Relaxed point defects in FeCo4 (I4/m)

Each is one defect in a periodic cell, named by the atoms that it adds and removes. Nearby atoms may have rearranged, and its site needn't be the most stable one. Unless it was free, the lattice is the bulk crystal's, which may come from another functional.

V in place of one Fe atom (Co64Fe15V, net moment 165.1 μB), relaxed in r2SCAN:
80
Lattice="6.2966 -6.2966 -5.6175 -6.2966 -6.2966 -5.6175 -6.2966 6.2966 -5.6175" pbc="T T T"
Co -3.779 -7.561 -14.039
Fe -6.293 -6.295 -14.036
Co -5.027 -3.78 -14.039
Fe -3.145 -9.444 -12.638
Co -1.88 -6.93 -12.639
Co -4.408 -5.66 -12.638
Co -6.929 -4.41 -12.638
Fe -9.442 -3.146 -12.638
Fe -3.144 -3.146 -12.638
Co -5.659 -1.881 -12.639
Co -1.263 -8.806 -11.234
Co -3.78 -7.56 -11.234
Fe -6.293 -6.295 -11.234
Co -2.509 -5.03 -11.234
Co -5.029 -3.782 -11.234
Co -7.558 -2.511 -11.234
Co -1.265 -2.512 -11.234
Co -10.076 -1.266 -11.234
Co -3.782 -1.264 -11.234
Co -0.632 -10.697 -9.821
Fe -3.145 -9.444 -9.83
Co 0.635 -8.181 -9.831
Co -1.88 -6.93 -9.829
Co -4.409 -5.66 -9.83
Co -6.928 -4.41 -9.83
Co -0.628 -4.408 -9.831
Fe -9.442 -3.145 -9.83
Fe -3.144 -3.146 -9.83
Co -5.659 -1.881 -9.829
Co 0.638 -1.892 -9.821
Co -8.18 -0.63 -9.831
Co -1.891 -0.634 -9.821
Co -10.696 0.637 -9.821
Co -4.407 0.633 -9.831
Co -1.265 -8.8 -8.419
Co -3.779 -7.561 -8.429
Co 2.508 -7.563 -8.431
Fe -6.293 -6.295 -8.432
Fe 0.003 -6.295 -8.425
Co -2.502 -5.026 -8.432
Co -5.027 -3.78 -8.429
Co 1.272 -3.79 -8.419
Co -7.562 -2.504 -8.432
Co -1.263 -2.513 -8.422
Co -3.788 -1.267 -8.419
Fe -6.294 0.002 -8.425
Co -8.799 1.27 -8.419
Co -2.512 1.268 -8.422
Co -5.025 2.507 -8.432
Co -1.883 -6.927 -7.019
Co 4.405 -6.93 -7.03
Co -4.399 -5.66 -7.029
Co 1.889 -5.663 -7.019
Co -6.929 -4.401 -7.03
Co -0.632 -4.412 -7.021
Fe -3.146 -3.147 -7.021
Co -5.662 -1.885 -7.019
Co 0.638 -1.883 -7.021
Co -1.882 -0.633 -7.021
Co -4.41 0.636 -7.021
Co -6.925 1.888 -7.019
Co -5.658 4.404 -7.03
V -6.294 -6.295 -5.616
Fe 0.003 -6.295 -5.617
Co -2.508 -5.029 -5.616
Co 3.786 -5.027 -5.616
Co -5.025 -3.781 -5.616
Co 1.268 -3.782 -5.616
Co -1.261 -2.511 -5.616
Co -3.781 -1.263 -5.616
Fe -6.293 0.002 -5.616
Co -2.51 1.266 -5.616
Co -5.028 2.513 -5.616
Co -0.632 -4.412 -4.212
Fe -3.146 -3.147 -4.212
Co 0.638 -1.883 -4.212
Co -1.882 -0.633 -4.212
Co -4.41 0.637 -4.211
Co -1.263 -2.513 -2.811
Co -2.512 1.268 -2.811

V in place of one Co atom (Co63Fe16V, net moment 164.7 μB), relaxed in r2SCAN:
80
Lattice="6.2966 -6.2966 -5.6175 -6.2966 -6.2966 -5.6175 -6.2966 6.2966 -5.6175" pbc="T T T"
Co -3.774 -7.574 -14.032
Fe -6.294 -6.297 -14.038
Co -5.025 -3.779 -14.034
Fe -3.142 -9.448 -12.637
Co -1.879 -6.931 -12.639
Co -4.409 -5.662 -12.638
Co -6.93 -4.412 -12.638
Fe -9.443 -3.148 -12.638
Fe -3.144 -3.146 -12.635
Co -5.66 -1.879 -12.637
Co -1.267 -8.804 -11.234
Co -3.779 -7.562 -11.234
Fe -6.292 -6.295 -11.234
Co -2.509 -5.032 -11.234
Co -5.03 -3.782 -11.234
Co -7.559 -2.511 -11.234
Co -1.261 -2.511 -11.234
Co -10.075 -1.266 -11.234
Co -3.78 -1.26 -11.234
Co -0.646 -10.714 -9.816
Fe -3.142 -9.448 -9.831
Co 0.633 -8.16 -9.814
Co -1.879 -6.931 -9.829
Co -4.409 -5.663 -9.83
Co -6.93 -4.412 -9.83
Co -0.631 -4.409 -9.83
Fe -9.443 -3.148 -9.83
Fe -3.144 -3.146 -9.832
Co -5.66 -1.879 -9.832
Co 0.642 -1.88 -9.831
Co -8.181 -0.632 -9.83
Co -1.88 -0.631 -9.829
Co -10.703 0.619 -9.817
Co -4.411 0.639 -9.83
Co -1.263 -8.809 -8.421
Co -3.774 -7.574 -8.436
Co 2.516 -7.557 -8.422
Fe -6.294 -6.297 -8.43
Fe -0.004 -6.282 -8.416
Co -2.509 -5.031 -8.428
Co -5.024 -3.779 -8.434
Co 1.267 -3.782 -8.426
Co -7.559 -2.512 -8.43
Co -1.252 -2.506 -8.433
Co -3.78 -1.26 -8.428
Fe -6.3 0.015 -8.434
Co -8.805 1.266 -8.422
Co -2.524 1.26 -8.414
Co -5.029 2.515 -8.424
Co -1.884 -6.929 -7.02
Co 4.416 -6.928 -7.021
Co -4.406 -5.678 -7.034
Co 1.885 -5.658 -7.02
Co -6.943 -4.418 -7.035
Co -0.633 -4.406 -7.019
Fe -3.124 -3.14 -7.037
Co -5.664 -1.863 -7.036
Co 0.64 -1.883 -7.021
Co -1.88 -0.634 -7.02
Co -4.416 0.633 -7.019
Co -6.928 1.887 -7.02
Co -5.655 4.416 -7.02
Fe 0.002 -6.293 -5.616
Co -2.507 -5.027 -5.616
Co 3.784 -5.034 -5.616
V -5.031 -3.78 -5.617
Co 1.268 -3.78 -5.616
Co -1.258 -2.509 -5.616
Co -3.775 -1.263 -5.616
Fe -6.296 0.004 -5.616
Co -2.512 1.265 -5.616
Co -5.029 2.515 -5.616
Fe -6.297 6.291 -5.616
Co -0.633 -4.406 -4.214
Fe -3.123 -3.14 -4.196
Co 0.64 -1.883 -4.212
Co -1.88 -0.634 -4.213
Co -4.416 0.633 -4.214
Co -1.252 -2.506 -2.8
Co -2.524 1.26 -2.819
